Relaxed structures: amorphous SiO2/HfO2 with an oxide layer of 75% Sc and 25% Na

Each slab has the added oxide between SiO2 below and HfO2 above. Learned potentials melted, quenched and relaxed it. DFT then relaxed only its middle, for up to 12 steps.

A slab (Hf24Na2O106Sc6Si24), relaxed in r2SCAN:
162
Lattice="10.5 0 0 0 10.5 0 0 0 29" pbc="T T F"
O 4.413 2.258 5.422
O 3.94 5.146 5.472
O 2.058 3.404 5.61
O 4.41 7.723 5.726
O 5.436 10.142 5.813
O 2.868 0.084 5.882
O 1.858 6.798 5.881
O 9.622 7.086 5.93
Si 3.628 3.621 5.955
O 0.536 1.276 6.119
O 7.02 7.79 6.087
Si 4.308 0.776 6.17
Si 3.434 6.524 6.208
O 0.703 9.109 6.3
Si 5.616 8.594 6.377
Si 0.883 2.815 6.54
O 10.113 3.799 6.451
O 7.891 5.193 6.56
Si 0.564 7.515 6.558
Si 1.424 10.497 6.619
Si 8.194 6.815 6.681
Si 8.693 3.921 7.224
O 8.135 2.381 7.272
O 3.928 3.719 7.544
O 4.317 1.161 7.762
O 3.536 6.479 7.817
O 5.439 8.671 7.994
O 1.507 2.741 8.056
O 1.609 0.13 8.241
O 0.491 7.145 8.154
O 6.822 0.281 8.29
O 8.406 7.182 8.262
Si 4.563 2.6 8.499
Si 7.302 1.797 8.556
O 6.127 2.892 8.597
O 8.848 4.271 8.785
Si 1.221 1.483 9.043
Si 6.03 9.64 9.144
O 10.123 1.441 9.241
Si 9.74 7.282 9.2
Si 3.657 6.152 9.442
O 5.161 5.553 9.851
O 3.941 2.549 9.969
O 2.536 5.179 10.03
O 7.808 1.917 10.068
O 6.913 8.688 10.116
O 9.811 8.689 10.06
O 5.099 10.463 10.153
Si 9.004 4.65 10.312
O 9.827 6.057 10.308
O 3.644 7.572 10.402
O 1.703 1.5 10.569
Si 9.305 1.808 10.589
O 7.561 4.952 10.867
O 9.727 3.354 11.072
Na 1.996 9.637 11.079
Si 3.094 2.022 11.225
Si 6.065 5.397 11.19
O 9.346 0.505 11.531
Si 9.549 9.379 11.562
Si 6.784 8.367 11.704
Si 5.219 0.287 11.768
O 1.529 7.006 11.75
Si 3.097 7.329 11.946
O 3.62 0.666 11.953
Sc 1.881 4.935 11.96
O 6.196 6.879 11.955
O 8.303 8.555 12.246
O 6.002 1.553 12.284
O 2.949 3.163 12.324
O 5.625 4.463 12.413
O 5.783 9.408 12.417
O 0.291 9.174 12.515
O 3.611 5.97 12.649
O 3.213 8.571 12.996
Sc 4.834 2.737 13.433
Sc 0.404 7.407 13.469
O 0.687 5.272 13.56
Hf 5.266 5.736 14.096
O 7.096 6.099 14.636
O 4.018 1.509 14.654
Si 3.239 8.221 14.663
O 1.98 7.177 14.817
O 4.592 7.411 14.93
O 4.792 4.072 14.957
O 9.944 7.326 15.181
Hf 0.991 5.481 15.594
O 2.949 9.456 15.62
Hf 8.291 6.67 16.019
O 9.634 4.901 16.078
O 2.234 4.021 16.169
Hf 3.424 2.31 16.27
O 7.674 8.135 17.246
O 1.986 1.223 17.326
O 4.597 0.622 17.564
Hf 2.934 9.824 17.592
O 7.739 0.362 17.74
O 4.508 3.176 17.685
O 0.991 5.955 17.663
Na 9.655 9.664 17.663
O 7.866 5.679 17.782
O 4.567 5.622 17.932
O 8.243 3.157 18.142
Hf 9.66 4.488 18.065
O 4.334 8.508 18.087
Sc 6.229 9.632 18.058
Sc 6.223 4.341 18.275
Sc 2.762 4.555 18.302
O 1.469 8.744 18.341
O 0.696 3.38 18.479
Hf 7.898 1.544 19.26
Hf 1.256 1.69 19.307
Hf 4.555 1.784 19.323
Hf 4.666 6.989 19.335
Hf 7.95 7.135 19.294
Hf 0.834 7.173 19.321
O 9.612 8.178 19.364
O 9.867 0.875 19.65
O 6.219 2.891 19.594
O 2.884 3.005 19.627
O 6.349 8.238 19.563
O 2.848 0.364 19.721
O 6.171 0.382 19.796
O 9.735 5.64 19.754
O 6.303 5.696 19.829
O 2.727 6.077 19.754
O 1.026 1.647 21.444
O 4.527 1.645 21.442
O 8.028 1.644 21.442
O 4.526 6.895 21.446
O 8.031 6.894 21.449
O 1.026 6.897 21.451
O 1.029 4.371 21.644
O 4.527 4.371 21.642
O 8.03 4.369 21.642
O 1.029 9.62 21.641
O 4.529 9.619 21.639
O 8.033 9.618 21.641
Hf 2.779 0.234 21.927
Hf 6.282 0.232 21.926
Hf 9.78 0.234 21.928
Hf 2.778 5.485 21.934
Hf 6.28 5.483 21.933
Hf 9.779 5.485 21.935
Hf 1.028 2.897 23.03
Hf 4.528 2.895 23.027
Hf 8.029 2.895 23.028
Hf 4.53 8.148 23.03
Hf 8.031 8.147 23.032
Hf 1.029 8.15 23.034
O 2.781 1.603 23.397
O 6.279 1.603 23.395
O 9.776 1.602 23.4
O 2.784 6.854 23.406
O 6.276 6.855 23.401
O 9.777 6.852 23.41
O 2.778 4.043 23.457
O 6.279 4.043 23.455
O 9.779 4.043 23.457
O 2.778 9.296 23.454
O 6.281 9.296 23.453
O 9.781 9.294 23.457

A slab (Hf24Na2O106Sc6Si24), relaxed in r2SCAN:
162
Lattice="10.5 0 0 0 10.5 0 0 0 29" pbc="T T F"
O 0.461 9.756 5.408
O 0.655 1.933 5.514
O 9.621 7.134 5.604
O 3.019 0.403 5.841
O 9.746 4.379 5.908
Si 1.363 0.512 6.018
Si 9.87 8.713 6.102
O 8.379 9.39 6.092
Si 10.28 2.947 6.499
O 5.738 10.232 6.521
Si 9.252 5.818 6.551
Si 4.124 10.233 6.899
O 8.962 2.128 7.037
O 7.651 5.815 6.957
O 4.944 6.432 7.035
O 3.642 8.702 6.959
Si 7.14 9.61 7.149
O 2.16 6.698 7.498
O 1.25 0.537 7.634
O 0.056 8.493 7.555
Si 6.43 6.566 7.749
Si 3.674 7.267 7.67
O 0.745 3.134 7.814
O 6.796 8.162 7.812
O 10.139 5.967 7.908
Si 0.728 7.141 8.15
O 7.773 0.113 8.262
O 4.055 0.388 8.392
Si 8.644 1.46 8.488
Si 0.999 1.764 8.671
O 10.089 1.264 9.291
O 6.143 5.999 9.271
O 3.961 7.389 9.265
O 2.382 2.191 9.369
O 7.828 2.331 9.573
Si 3.619 1.174 9.706
O 1.073 7.427 9.673
O 4.854 1.985 10.32
Si 5.086 6.761 10.317
Na 7.986 8.58 10.399
O 2.967 0.333 10.931
Na 2.027 4.447 10.861
O 8.215 4.561 10.966
Si 8.034 2.995 11.091
O 5.963 7.836 11.096
Si 0.711 7.526 11.246
O 4.208 5.866 11.419
O 9.635 7.261 11.355
Si 5.475 1.588 11.806
O 9.334 2.295 11.839
O 1.061 8.982 11.841
O 5.924 0.072 11.939
O 1.566 2.433 11.904
O 6.701 2.599 11.984
O 1.781 6.517 11.965
Si 2.617 1.249 12.251
O 0.139 4.507 12.373
Sc 9.027 5.623 12.423
Si 0.121 2.928 12.647
Si 3.273 6.578 12.641
O 4.104 1.742 12.806
Sc 5.618 8.859 12.815
O 3.791 8.056 12.873
O 1.897 0.36 13.356
Si 1.017 9.522 13.356
O 7.443 8.355 13.609
O 7.619 5.028 13.669
O 9.93 9.695 13.742
O 3.222 5.798 14.085
O 9.896 7.124 14.098
Si 8.942 8.436 14.118
O 0.226 2.565 14.184
O 1.681 8.578 14.513
O 3.189 3.314 14.88
O 5.192 8.904 14.944
Si 7.325 4.919 15.206
Si 2.852 4.787 15.341
O 5.839 1.125 15.42
Sc 3.914 1.628 15.386
O 8.528 2.092 15.718
O 6.429 3.646 15.736
O 2.705 0.093 15.788
O 6.347 6.121 15.756
O 8.743 8.502 15.771
O 1.292 4.874 15.879
Hf 0.354 7.877 15.934
Hf 3.439 8.686 15.863
Si 6.979 2.111 16.017
Sc 10.208 3.117 15.954
O 8.744 4.968 16.059
Hf 6.707 8.181 16.056
O 2.189 7.298 16.646
O 3.612 5.105 16.818
O 0.517 9.41 17.221
O 4.732 7.542 17.264
O 0.653 1.891 17.354
O 3.737 1.714 17.539
O 6.815 9.532 17.496
O 6.774 1.816 17.624
O 10.485 6.915 17.681
O 3.703 9.64 17.715
Hf 1.902 0.346 17.768
Hf 5.497 5.684 17.809
O 7.305 7.076 17.78
Hf 1.688 5.529 17.878
Hf 8.86 5.682 18.016
Sc 5.391 0.302 18.093
O 10.358 4.376 18.138
O 7.322 4.571 18.439
O 5.068 4.065 18.963
O 2.124 4.043 19.117
Sc 0.295 2.714 19.214
Hf 3.793 8.229 19.221
Hf 0.193 8.372 19.237
Hf 3.626 2.786 19.259
Hf 7.045 2.826 19.299
Hf 7.285 8.458 19.291
O 1.911 9.387 19.39
O 9.012 9.388 19.381
O 2.017 6.801 19.509
O 8.875 2.062 19.643
O 5.3 6.713 19.62
O 5.434 9.375 19.626
O 1.948 1.467 19.652
O 5.405 1.57 19.755
O 8.952 6.788 19.752
O 0.171 2.727 21.36
O 3.669 2.728 21.358
O 7.17 2.729 21.358
O 0.174 7.98 21.354
O 3.672 7.979 21.356
O 7.174 7.98 21.355
O 0.171 0.2 21.554
O 3.671 0.201 21.551
O 7.173 0.203 21.552
O 0.168 5.452 21.555
O 3.672 5.452 21.553
O 7.169 5.452 21.553
Hf 1.921 1.315 21.842
Hf 5.422 1.316 21.84
Hf 8.923 1.317 21.843
Hf 1.92 6.565 21.838
Hf 5.421 6.567 21.839
Hf 8.919 6.565 21.84
Hf 0.17 3.979 22.944
Hf 3.67 3.979 22.943
Hf 7.168 3.979 22.942
Hf 0.171 9.227 22.942
Hf 3.671 9.23 22.94
Hf 7.172 9.23 22.94
O 1.921 2.684 23.315
O 5.42 2.683 23.313
O 8.922 2.685 23.315
O 1.92 7.934 23.309
O 5.423 7.935 23.31
O 8.921 7.934 23.311
O 1.92 5.125 23.366
O 5.42 5.125 23.367
O 8.917 5.125 23.369
O 1.921 10.375 23.368
O 5.42 10.375 23.365
O 8.92 10.376 23.369

A slab (Hf24Na2O106Sc6Si24), relaxed in r2SCAN:
162
Lattice="10.5 0 0 0 10.5 0 0 0 29" pbc="T T F"
O 3.448 8.718 5.408
O 6.03 9.548 5.538
O 0.634 7.739 5.563
O 8.596 8.468 5.896
O 4.009 0.845 6.004
Si 2.166 7.961 6.134
Si 4.506 9.771 6.119
O 7.993 0.663 6.169
O 9.42 3.087 6.288
Si 7.485 9.611 6.311
O 9.349 5.873 6.379
O 2.666 6.396 6.36
O 3.148 3.468 6.472
Si 9.773 7.464 6.452
O 10.472 0.589 6.554
Si 9.185 1.55 6.847
Si 3.411 1.947 7.067
Si 9.834 4.478 7.093
Si 2.521 4.906 7.068
O 0.948 4.583 7.242
O 1.863 9.152 7.248
Si 1.078 0.036 7.609
O 2.069 1.305 7.725
O 4.611 9.432 7.717
O 7.209 9.273 7.873
O 10.144 7.732 8.029
O 8.902 1.745 8.448
O 4.399 2.02 8.364
O 3.348 5.159 8.425
O 9.188 4.302 8.582
Si 5.838 8.989 8.671
O 0.243 10.16 8.949
O 5.655 7.423 9.06
Si 0.203 8.568 9.3
Si 9.432 2.906 9.4
Si 4.529 6.091 9.374
O 0.521 2.725 9.617
O 1.711 8.037 9.603
Si 4.041 2.237 9.973
O 5.613 5.046 9.966
O 5.821 9.819 10.043
O 2.939 3.432 10.195
O 3.528 6.533 10.58
O 3.322 0.948 10.698
O 9.904 8.463 10.714
O 8.735 2.647 10.802
Si 1.448 3.31 10.787
O 5.284 2.717 10.919
Si 2.583 7.784 10.937
O 0.773 4.683 11.33
O 3.613 8.955 11.347
Si 5.709 4.241 11.393
Si 5.219 9.281 11.468
O 1.088 10.212 11.716
Si 2.272 0.771 11.949
O 6.001 7.951 11.933
O 1.585 2.269 12.051
O 7.196 4.151 12.111
Si 0.269 8.829 12.075
O 1.492 7.706 12.166
Si 8.339 2.985 12.318
Na 7.77 9.988 12.44
O 4.858 4.985 12.526
O 5.464 10.455 12.51
Si 0.255 4.948 12.868
O 9.559 3.76 13.108
O 7.932 1.722 13.183
Na 3.295 3.659 13.34
O 9.74 9.082 13.262
O 2.949 0.493 13.433
O 9.871 6.192 13.39
Sc 5.392 6.809 13.39
O 1.534 4.946 13.822
Sc 4.961 10.223 14.393
Sc 8.368 5.223 14.458
O 6.929 6.554 14.579
O 4.884 8.244 14.696
O 7.229 9.858 14.768
O 0.802 0.156 14.997
Si 2.255 0.752 14.965
O 2.342 2.38 15.042
Sc 7.439 1.466 15.139
O 7.223 3.687 15.295
Hf 9.644 9.498 15.255
Sc 0.837 6.084 15.409
O 5.486 1.33 15.503
O 4.14 4.303 15.512
O 0.275 7.939 15.822
O 9.653 5.127 15.937
Sc 6.606 8.193 15.909
O 3.343 0.079 15.964
Si 2.845 3.486 16.127
O 9.017 0.784 16.242
Hf 5.84 4.226 16.547
O 1.696 4.515 16.499
O 8.464 8.375 16.567
O 6.267 6.016 17.314
O 3.447 2.68 17.404
O 5.861 9.698 17.435
Hf 4.671 0.896 17.457
O 6.058 2.53 17.625
O 0.778 2.514 17.734
O 0.846 6.295 17.733
Hf 10.263 4.397 17.778
Hf 9.879 7.726 17.939
O 0.271 9.688 17.872
Hf 9.874 1.073 18.074
O 8.807 2.997 18.255
O 8.924 5.827 18.488
O 3.095 0.662 18.845
O 2.977 7.975 18.945
O 8.256 8.15 19.131
O 8.252 0.635 19.164
Hf 2.168 2.7 19.205
Hf 7.086 6.274 19.183
Hf 1.843 9.579 19.246
Hf 6.853 9.56 19.23
Hf 7.162 2.488 19.291
O 3.147 4.494 19.263
Hf 2.131 6.204 19.3
O 5.752 0.902 19.629
O 6.374 4.38 19.65
O 0.648 4.346 19.663
O 5.831 7.847 19.743
O 0.658 0.946 19.767
O 0.537 7.873 19.751
O 1.798 6.131 21.35
O 1.796 2.643 21.355
O 7.046 2.633 21.356
O 7.048 6.135 21.353
O 1.798 9.634 21.354
O 7.049 9.629 21.355
O 4.521 2.632 21.549
O 9.769 2.638 21.546
O 4.523 6.132 21.546
O 9.772 6.135 21.543
O 4.522 9.632 21.546
O 9.774 9.638 21.549
Hf 0.386 0.888 21.839
Hf 5.637 0.882 21.84
Hf 0.389 4.386 21.836
Hf 5.638 4.384 21.838
Hf 0.389 7.884 21.834
Hf 5.641 7.882 21.839
Hf 3.052 2.634 22.937
Hf 8.303 2.635 22.939
Hf 3.053 6.132 22.934
Hf 8.306 6.133 22.936
Hf 3.054 9.631 22.936
Hf 8.304 9.633 22.938
O 1.76 0.89 23.308
O 7.009 0.883 23.309
O 1.761 4.39 23.312
O 7.012 4.387 23.309
O 1.762 7.883 23.306
O 7.013 7.884 23.312
O 4.2 0.881 23.362
O 9.45 0.886 23.364
O 4.203 4.383 23.363
O 9.453 4.385 23.362
O 4.202 7.882 23.363
O 9.454 7.883 23.359

A slab (Hf24Na2O106Sc6Si24), relaxed in r2SCAN:
162
Lattice="10.5 0 0 0 10.5 0 0 0 28" pbc="T T F"
O 6.463 9.793 5.023
O 0.962 0.732 5.077
O 8.982 10.395 5.084
O 3.79 0.089 5.305
O 9.45 2.54 5.325
O 8.366 7.775 5.261
O 7.145 3.904 5.404
O 9.337 5.275 5.634
Si 7.912 9.303 5.602
Si 9.97 1.032 5.684
O 4.889 5.607 5.707
O 4.597 8.189 5.751
Si 2.286 0.317 5.941
O 4.737 3.018 5.947
Si 5.062 9.721 5.861
Si 8.681 3.822 5.972
Si 5.747 4.28 6.139
Si 9.066 6.73 6.316
Si 4.341 6.861 6.612
O 0.046 7.358 6.646
O 1.889 9.407 6.652
O 2.49 1.681 6.814
O 2.732 6.909 6.957
Si 3.699 2.698 7.137
Si 1.471 7.931 7.21
O 7.829 9.237 7.236
O 9.979 0.842 7.3
O 5.452 10.163 7.4
O 8.748 3.639 7.592
O 8.011 6.479 7.576
O 3.157 4.156 7.677
O 6.177 4.528 7.69
O 5.326 6.929 7.922
O 0.675 4.201 8.316
Si 6.609 5.971 8.296
Si 6.807 9.943 8.29
O 4.516 2.015 8.356
O 7.677 0.711 8.826
Si 9.325 0.798 8.781
O 1.267 8.177 8.797
Si 9.742 3.678 8.86
Si 2.124 4.21 9.043
O 6.484 8.847 9.432
O 9.746 2.187 9.507
O 9.897 10.005 9.568
O 2.591 2.856 9.836
O 7.102 6.045 9.819
O 9.485 7.433 9.82
Si 4.206 2.581 9.865
Si 0.138 8.576 9.865
O 9.292 4.726 9.995
O 4.916 4.024 10.244
O 1.987 5.288 10.284
Si 8.655 6.161 10.334
Si 5.516 8.26 10.636
O 4.276 9.306 10.616
O 4.793 6.754 10.683
O 4.61 1.463 10.947
Si 4.838 5.255 11.336
O 0.745 8.703 11.343
Si 4.007 0.08 11.575
O 2.404 0.252 11.676
O 8.535 6.345 11.922
O 6.464 8.385 11.911
Si 1.908 5.17 11.989
Na 8.638 9.598 12.212
O 3.548 4.895 12.289
O 6.121 5.127 12.344
Si 1.354 9.771 12.433
O 0.9 4.015 12.536
O 1.541 6.5 12.811
O 0.061 0.081 12.96
Si 7.451 5.81 12.991
O 4.684 10.322 13.012
O 2.103 9.079 13.716
Sc 6.111 8.853 13.813
O 8.248 4.703 13.889
Sc 10.102 3.837 14.043
O 7.106 6.954 14.091
Na 4.711 3.588 14.156
O 7.489 10.197 14.197
Sc 1.173 7.369 14.559
O 2.01 1.238 14.718
Sc 3.688 0.131 14.809
O 9.335 1.951 14.867
Hf 0.256 0.444 14.959
O 10.356 8.801 15.118
O 5.39 1.528 15.186
O 0.339 5.308 15.168
O 4.817 8.934 15.3
Hf 7.449 1.056 15.551
O 5.883 4.794 15.653
Sc 7.551 5.728 15.702
O 8.841 4.254 16.702
O 1.114 7.223 16.817
O 8.832 10.441 16.767
O 0.998 10.42 16.861
O 3.698 0.076 16.987
O 8.957 7.029 16.97
O 6.339 7.093 16.968
O 6.313 0.046 17.148
O 3.888 3.612 17.063
Hf 10.373 5.529 17.13
O 3.784 7.024 17.053
Sc 4.952 1.8 17.178
Hf 10.336 8.842 17.211
Hf 4.992 5.395 17.314
Hf 5.08 8.815 17.32
O 6.872 2.421 17.39
O 1.422 5.141 18.335
Hf 2.303 0.151 18.482
O 1.415 1.956 18.488
Hf 8.054 3.584 18.483
O 6.655 5.159 18.515
Hf 2.449 7.111 18.546
Hf 7.829 10.489 18.545
Hf 2.607 3.474 18.638
Hf 7.663 7.066 18.592
O 1.271 8.811 18.771
O 6.571 8.77 18.836
O 9.081 8.845 18.937
O 3.948 1.791 19.043
O 9.211 5.373 19.022
O 3.808 8.779 18.973
O 8.861 1.777 19.059
O 3.845 5.359 19.088
O 2.675 0.065 20.685
O 7.928 0.071 20.671
O 2.675 3.554 20.692
O 7.928 3.567 20.672
O 2.678 7.053 20.685
O 7.93 7.065 20.669
O 5.198 0.067 20.869
O 10.453 0.067 20.881
O 5.2 3.565 20.875
O 10.453 3.565 20.884
O 5.202 7.063 20.865
O 10.456 7.067 20.876
Hf 4.08 1.815 21.171
Hf 9.337 1.817 21.163
Hf 4.083 5.313 21.17
Hf 9.338 5.317 21.159
Hf 4.085 8.813 21.162
Hf 9.34 8.817 21.16
Hf 1.42 0.063 22.272
Hf 6.669 0.067 22.254
Hf 1.418 3.562 22.276
Hf 6.672 3.567 22.256
Hf 1.42 7.062 22.27
Hf 6.671 7.066 22.251
O 2.711 1.807 22.649
O 7.959 1.821 22.628
O 2.71 5.311 22.644
O 7.96 5.321 22.623
O 2.712 8.808 22.633
O 7.959 8.817 22.621
O 0.268 1.814 22.7
O 5.52 1.817 22.691
O 0.268 5.317 22.696
O 5.52 5.32 22.691
O 0.269 8.815 22.698
O 5.52 8.817 22.684

A slab (Hf24Na2O106Sc6Si24), relaxed in r2SCAN:
162
Lattice="10.5 0 0 0 10.5 0 0 0 29" pbc="T T F"
O 3.967 4.629 5.427
O 3.258 1.998 5.662
O 1.226 3.705 5.718
O 4.621 7.228 5.76
Si 2.859 3.557 6.022
O 6.643 5.344 6.09
Si 5.016 5.669 6.174
O 6.356 9.007 6.424
O 9.648 1.973 6.49
O 9.304 4.615 6.47
O 8.404 7.239 6.528
O 3.869 9.921 6.479
Si 10.417 3.417 6.701
Si 4.815 8.59 6.694
O 8.76 9.915 6.651
Si 3.644 0.997 6.909
Si 8.084 5.656 6.855
Si 7.81 8.662 7.056
Si 8.967 0.831 7.439
O 5.014 1.647 7.497
O 2.965 3.715 7.633
O 4.716 5.544 7.752
O 7.546 1.38 7.997
O 2.458 1.23 8.051
O 0.539 3.223 8.219
O 4.599 8.04 8.223
O 2.336 6.853 8.407
O 8.011 5.58 8.483
Si 6.07 1.26 8.645
Si 2.073 2.758 8.585
Si 3.93 6.607 8.649
O 9.85 0.458 8.733
O 7.625 8.585 8.689
O 5.637 10.237 9.013
O 10.43 6.488 9.207
O 0.984 8.976 9.299
Na 3.421 9.793 9.443
Si 1.218 7.359 9.481
Si 9.017 5.827 9.783
Si 6.968 9.433 9.851
Si 10.127 9.989 9.937
O 6.197 1.96 10.066
O 2.298 2.968 10.125
O 4.1 6.508 10.28
O 9.251 4.411 10.528
O 8.496 9.85 10.502
O 8.469 6.941 10.834
O 1.736 7.194 11.01
O 6.332 8.519 10.979
O 3.054 0.636 11.117
O 0.313 0.034 11.235
Si 3.024 2.221 11.394
O 4.442 2.967 11.52
Si 5.962 2.458 11.632
Si 3.246 6.952 11.644
O 8.932 1.868 11.694
Si 8.709 3.431 11.743
O 7.038 3.705 11.753
Si 7.452 7.673 11.884
Sc 1.916 9.79 12.196
O 3.526 8.444 12.269
O 2.178 2.564 12.712
Sc 9.255 0.168 12.841
O 6.186 1.434 12.844
O 3.222 5.893 12.833
O 6.706 6.625 12.802
O 7.966 8.756 13.01
O 9.089 4.029 13.207
O 0.272 9.259 13.342
O 5.218 4.529 13.727
Sc 7.095 4.689 13.802
O 2.592 0.224 13.872
O 0.178 1.414 13.879
Si 1.769 1.648 13.99
Si 4.142 5.592 14.184
Sc 3.758 8.928 14.386
O 4.721 7.096 14.638
O 10.134 7.107 14.649
Hf 6.754 7.981 14.618
O 8.358 0.656 14.657
Si 0.524 8.444 14.734
Sc 9.366 2.688 14.828
O 5.597 9.7 14.8
O 2.092 8.112 14.887
Hf 6.284 1.311 14.953
O 7.378 3.038 15.103
O 7.325 6.099 15.189
O 4.595 2.267 15.293
O 2.001 2.518 15.318
O 3.359 4.807 15.396
Si 3.397 3.206 15.848
O 0.126 9.381 16.044
O 9.569 4.277 16.05
Hf 9.095 6.222 16.066
O 7.881 8.483 16.168
Sc 8.733 10.339 16.537
O 6.878 0.954 17.049
O 9.657 1.771 17.203
O 3.378 3.066 17.433
O 10.285 7.026 17.48
Hf 8.543 3.482 17.743
O 5.469 6.609 17.744
O 8.118 5.55 17.804
O 2.765 8.507 17.913
Hf 0.701 8.764 18.018
Na 6.568 8.648 18.315
O 6.613 3.594 18.436
O 9.486 9.873 18.424
O 2.081 5.307 18.543
Hf 3.587 6.616 18.486
O 5 10.417 18.866
Hf 6.205 1.564 18.961
Hf 10.206 1.158 19.145
O 9.782 4.153 19.052
Hf 6.426 5.561 19.105
O 1.43 10.397 19.069
Hf 2.911 3.639 19.231
Hf 9.796 6.128 19.239
O 8.222 1.892 19.54
O 4.486 5.051 19.508
Hf 3.336 9.716 19.532
O 1.246 2.431 19.705
O 8.034 7.053 19.722
O 0.837 7.569 19.696
O 4.551 2.367 19.76
O 4.387 7.931 19.794
O 2.881 0.894 21.339
O 6.378 0.896 21.337
O 9.877 0.894 21.334
O 2.881 6.144 21.337
O 6.374 6.145 21.339
O 9.879 6.143 21.334
O 2.882 3.421 21.53
O 6.376 3.422 21.531
O 9.881 3.419 21.529
O 2.882 8.671 21.53
O 6.377 8.673 21.529
O 9.879 8.671 21.529
Hf 1.131 2.305 21.817
Hf 4.629 2.304 21.821
Hf 8.128 2.305 21.819
Hf 1.129 7.557 21.816
Hf 4.63 7.554 21.82
Hf 8.128 7.556 21.818
Hf 2.881 4.891 22.921
Hf 6.378 4.89 22.923
Hf 9.881 4.891 22.918
Hf 2.882 10.14 22.921
Hf 6.38 10.142 22.921
Hf 9.88 10.144 22.919
O 1.126 0.937 23.291
O 4.633 0.935 23.297
O 8.131 0.935 23.294
O 1.132 3.743 23.344
O 8.129 3.741 23.345
O 1.127 6.185 23.287
O 4.629 6.184 23.295
O 8.131 6.182 23.288
O 1.132 8.995 23.342
O 4.63 8.992 23.348
O 8.128 8.993 23.344
O 4.628 3.741 23.352

A slab (Hf24Na2O106Sc6Si24), relaxed in r2SCAN:
162
Lattice="10.5 0 0 0 10.5 0 0 0 29" pbc="T T F"
O 2.502 4.258 5.245
O 5.231 5.897 5.467
O 10.445 3.09 5.663
Si 3.899 4.96 5.894
O 7.493 2.953 6.089
O 7.966 6.501 6.124
O 4.702 3.563 6.222
Si 1.437 3.488 6.258
Si 9.06 3.06 6.604
Si 6.396 6.218 6.611
O 0.376 6.528 6.636
O 2.119 2.193 6.922
O 3.147 6.063 6.867
Si 6.14 3.351 6.971
Si 9.309 6.097 7.006
O 9.16 4.525 7.248
O 6.425 4.864 7.548
O 5.918 7.503 7.467
O 9.197 1.808 7.637
O 1.319 4.409 7.618
Si 1.668 5.991 7.557
O 5.834 2.175 8.041
O 5.696 10.062 8.205
O 3.481 0.656 8.287
Si 2.323 1.757 8.474
O 9.209 6.753 8.455
Si 6.169 8.598 8.626
Si 5.029 0.92 8.705
O 7.749 8.847 8.818
O 10.449 9.191 8.848
O 0.892 1.212 8.996
O 1.892 6.64 9.037
Si 9.854 1.72 9.119
Si 9.16 8.193 9.161
O 3.05 2.837 9.48
O 9.705 3.135 9.841
O 5.492 8.046 9.974
O 9.189 0.614 10.117
O 5.16 1.339 10.283
Si 10.241 9.843 10.38
Si 1.577 6.188 10.604
Si 3.858 2.246 10.8
O 0.337 5.156 10.795
O 9.331 8.526 10.775
Si 10.422 3.654 11.206
O 2.833 5.429 11.232
O 2.964 1.119 11.451
O 1.235 7.476 11.537
Si 5.628 7.537 11.519
O 0.787 10.331 11.46
O 1.125 2.663 11.639
Na 7.181 0.654 11.667
O 4.411 3.434 11.741
O 5.27 5.957 11.671
O 7.208 7.527 11.884
Si 4.082 4.983 12.136
Si 1.488 1.124 12.261
O 9.332 3.55 12.418
O 4.696 8.508 12.401
Si 0.691 7.447 13.092
O 9.603 7.707 13.231
Si 7.994 8.011 13.216
O 7.676 9.583 13.341
O 0.028 1.343 13.441
O 2.247 0.47 13.577
Si 9.313 2.442 13.631
O 7.89 1.692 13.746
O 3.838 5.104 13.75
O 0.981 6.015 13.784
Sc 3.706 9.351 13.854
O 1.676 8.413 14.022
O 7.409 7.178 14.483
Na 9.263 5.566 14.583
O 5.193 0.203 14.763
Sc 2.646 6.504 14.794
Sc 0.864 0.112 14.987
O 9.552 3.303 14.981
Hf 7.519 0.124 15.055
O 4.234 7.763 15.068
O 3.792 2.361 15.316
O 9.443 9.834 15.459
Sc 4.339 4.161 15.611
Si 4.139 0.9 15.803
Sc 6.037 7.35 15.851
O 2.836 10.383 15.954
O 5.934 5.268 16.202
O 2.879 5.281 16.325
O 6.643 9.27 16.437
O 0.337 1.263 16.57
O 8.168 1.235 16.669
Hf 9.609 2.974 16.904
O 9.426 5.175 16.867
O 4.644 0.895 17.397
Hf 9.596 10.176 17.456
O 9.264 7.914 17.554
Si 9.885 6.392 17.771
O 1.031 6.571 17.776
O 4.423 3.606 17.852
O 7.815 3.472 18
O 0.929 3.645 17.995
O 4.355 8.838 18.047
O 0.949 9.4 18.013
Sc 2.759 10.165 18.065
Hf 6.229 4.878 18.153
Hf 6.034 10.034 18.215
Hf 2.547 5.095 18.335
O 6.992 6.665 18.432
O 4.489 5.957 18.616
O 7.971 9.829 18.675
O 9.708 1.415 18.866
O 2.631 1.302 19.246
Hf 4.398 2.401 19.425
O 9.669 6.442 19.438
O 6.134 1.224 19.467
Hf 0.915 7.889 19.515
Hf 8.117 7.947 19.501
Hf 7.954 2.334 19.609
Hf 0.875 2.471 19.581
Hf 4.234 7.628 19.64
O 2.449 6.523 19.807
O 2.693 3.743 19.992
O 6.143 3.759 20.001
O 6.088 8.762 19.988
O 2.667 9.026 20.005
O 9.637 3.517 20.148
O 9.809 8.99 20.142
O 0.919 2.54 21.689
O 4.416 2.54 21.689
O 7.918 2.543 21.688
O 0.92 7.791 21.691
O 4.418 7.791 21.692
O 7.921 7.792 21.691
O 0.925 5.068 21.886
O 4.423 5.067 21.885
O 7.924 5.069 21.883
O 0.923 10.316 21.885
O 4.422 10.316 21.885
O 7.923 10.318 21.882
Hf 2.673 3.952 22.175
Hf 6.173 3.953 22.172
Hf 9.673 3.954 22.173
Hf 2.672 9.203 22.177
Hf 6.172 9.204 22.174
Hf 9.672 9.204 22.175
Hf 0.923 1.289 23.273
Hf 4.423 1.289 23.273
Hf 7.924 1.29 23.271
Hf 0.925 6.539 23.275
Hf 4.425 6.537 23.275
Hf 7.925 6.538 23.274
O 2.669 2.582 23.648
O 6.17 2.583 23.644
O 9.67 2.583 23.644
O 6.171 7.833 23.647
O 9.673 7.833 23.648
O 2.674 0.141 23.699
O 6.175 0.142 23.698
O 9.673 0.142 23.698
O 2.676 5.39 23.7
O 6.176 5.392 23.699
O 9.674 5.392 23.698
O 2.67 7.832 23.65
